Relaxed surfaces of VAlB (Cmcm)

Miller indices refer to the conventional cell with roughly a = 3.1 Å, b = 14.2 Å, c = 3.0 Å. A slab's termination, or an adsorbate's site, needn't be the most stable one. Unless it was free, the lattice is the bulk crystal's, which may come from another functional.

A (010) slab (4 Al, 4 B and 4 V atoms), relaxed in RPBE:
12
Lattice="3.026 0 0 0 3.1146 0 0 0 27.2251" pbc="T T F"
Al 2.27 0 7.311
V 0.757 1.557 8.868
B 2.27 0 9.595
B 0.757 0 10.512
V 2.27 1.557 11.228
Al 0.757 0 12.804
Al 2.27 1.557 14.421
V 0.757 0 15.997
B 2.27 1.557 16.713
B 0.757 1.557 17.63
V 2.27 0 18.358
Al 0.757 1.557 19.914

A (010) slab with O added as an adsorbate (16 Al, 16 B, 1 O and 16 V atoms), relaxed in RPBE with the first 32 atoms held:
49
Lattice="0 6.2293 0 -6.0521 -3.1146 0 0 0 27.2251" pbc="T T F"
Al -3.783 0 6.061
Al -0.757 0 6.061
Al -3.783 3.115 6.061
Al -0.757 3.115 6.061
V -5.296 -1.557 7.618
V -5.296 1.557 7.618
V -2.27 1.557 7.618
V -2.27 4.672 7.618
B -3.783 0 8.345
B -0.757 0 8.345
B -3.783 3.115 8.345
B -0.757 3.115 8.345
B -5.296 0 9.262
B -2.27 0 9.262
B -5.296 3.115 9.262
B -2.27 3.115 9.262
V -3.783 -1.557 9.978
V -3.783 1.557 9.978
V -0.757 1.557 9.978
V -0.757 4.672 9.978
Al -5.296 0 11.554
Al -2.27 0 11.554
Al -5.296 3.115 11.554
Al -2.27 3.115 11.554
Al -3.783 -1.557 13.171
Al -3.783 1.557 13.171
Al -0.757 1.557 13.171
Al -0.757 4.672 13.171
V -5.296 0 14.747
V -2.27 0 14.747
V -5.296 3.115 14.747
V -2.27 3.115 14.747
B -3.783 -1.557 15.459
B -3.783 1.557 15.454
B -0.747 1.557 15.488
B -0.766 4.672 15.488
B -5.292 -1.557 16.396
B -5.305 1.557 16.379
B -2.26 1.557 16.379
B -2.273 4.672 16.396
V -3.783 0.018 17.055
V -3.783 3.097 17.055
V -0.757 0 17.163
V -0.757 3.115 17.163
Al -5.292 1.557 18.653
Al -2.273 1.557 18.653
Al -5.199 -1.557 18.792
Al -2.364 4.672 18.79
O -3.781 -1.557 19.882

A (010) slab with O added as an adsorbate (16 Al, 16 B, 1 O and 16 V atoms), relaxed in RPBE with the first 32 atoms held:
49
Lattice="0 6.2293 0 -6.0521 -3.1146 0 0 0 27.2251" pbc="T T F"
Al -3.783 0 6.061
Al -0.757 0 6.061
Al -3.783 3.115 6.061
Al -0.757 3.115 6.061
V -5.296 -1.557 7.618
V -5.296 1.557 7.618
V -2.27 1.557 7.618
V -2.27 4.672 7.618
B -3.783 0 8.345
B -0.757 0 8.345
B -3.783 3.115 8.345
B -0.757 3.115 8.345
B -5.296 0 9.262
B -2.27 0 9.262
B -5.296 3.115 9.262
B -2.27 3.115 9.262
V -3.783 -1.557 9.978
V -3.783 1.557 9.978
V -0.757 1.557 9.978
V -0.757 4.672 9.978
Al -5.296 0 11.554
Al -2.27 0 11.554
Al -5.296 3.115 11.554
Al -2.27 3.115 11.554
Al -3.783 -1.557 13.171
Al -3.783 1.557 13.171
Al -0.757 1.557 13.171
Al -0.757 4.672 13.171
V -5.296 0 14.747
V -2.27 0 14.747
V -5.296 3.115 14.747
V -2.27 3.115 14.747
B -3.788 -1.542 15.466
B -3.788 1.542 15.466
B -0.751 1.573 15.466
B -0.751 4.656 15.466
B -5.296 -1.56 16.398
B -5.296 1.56 16.398
B -2.27 1.557 16.37
B -2.27 4.672 16.37
V -0.772 0 17.045
V -3.767 3.115 17.045
V -3.804 0 17.172
V -0.735 3.115 17.172
Al -2.27 1.557 18.629
Al -2.27 4.672 18.629
Al -5.296 -1.667 18.806
Al -5.296 1.667 18.806
O -5.296 3.115 19.864
